Relaxed crystal structures

YSbO4 (P21/c), no spin, relaxed in r2SCAN:
{"group": "P2_1/c", "cell": {"a": 7.585, "b": 5.345, "c": 7.482, "beta": 98.85}, "sites": [["Y", "4e", 0.1457, 0.2253, 0.3903], ["Sb", "4e", 0.3368, 0.7314, 0.1936], ["O", "4e", 0.1144, 0.5237, 0.1745], ["O", "4e", 0.1776, 0.0095, 0.1204], ["O", "4e", 0.3303, 0.6213, 0.9395], ["O", "4e", 0.4338, 0.093, 0.8067]]}

YIrO4 (P21/c), relaxed in r2SCAN:
{"group": "P2_1/c", "cell": {"a": 5.229, "b": 5.342, "c": 10.822, "beta": 89.16}, "sites": [["Y", "4e", 0.4471, 0.2739, 0.1072], ["Ir", "4e", 0.0988, 0.1028, 0.865], ["O", "4e", 0.408, 0.0197, 0.7758], ["O", "4e", 0.2542, 0.391, 0.9329], ["O", "4e", 0.2216, 0.9145, 0.0146], ["O", "4e", 1.0512, 0.1956, 0.2058]]}

La2Th2Ir6O19 (C2), relaxed in r2SCAN:
{"group": "I2", "cell": {"a": 8.953, "b": 8.98, "c": 8.95, "beta": 90.46}, "sites": [["La", "4c", 0.1636, 0.162, 0.1648], ["Th", "4c", 0.1581, 0.8393, 0.8428], ["Ir", "4c", 0.1511, 0.4961, -0.0009], ["Ir", "4c", 0.5006, -0.0028, 0.1507], ["Ir", "2b", 0.5, 0.6495, 0], ["Ir", "2b", 0.5, 0.3473, 0], ["O", "2a", 0, 0.9799, 0], ["O", "4c", 0.3246, -0.0063, -0.0018], ["O", "4c", -0.0043, -0.0034, 0.3252], ["O", "2a", 0, 0.3261, 0], ["O", "2a", 0, 0.6742, 0], ["O", "4c", 0.0392, 0.2813, 0.6701], ["O", "4c", 0.6743, 0.0321, 0.2817], ["O", "4c", 0.2821, 0.6693, 0.0307], ["O", "4c", 0.0296, 0.7155, 0.3274], ["O", "4c", 0.6683, 0.9646, 0.7164], ["O", "4c", 0.283, 0.3264, 0.9618]]}
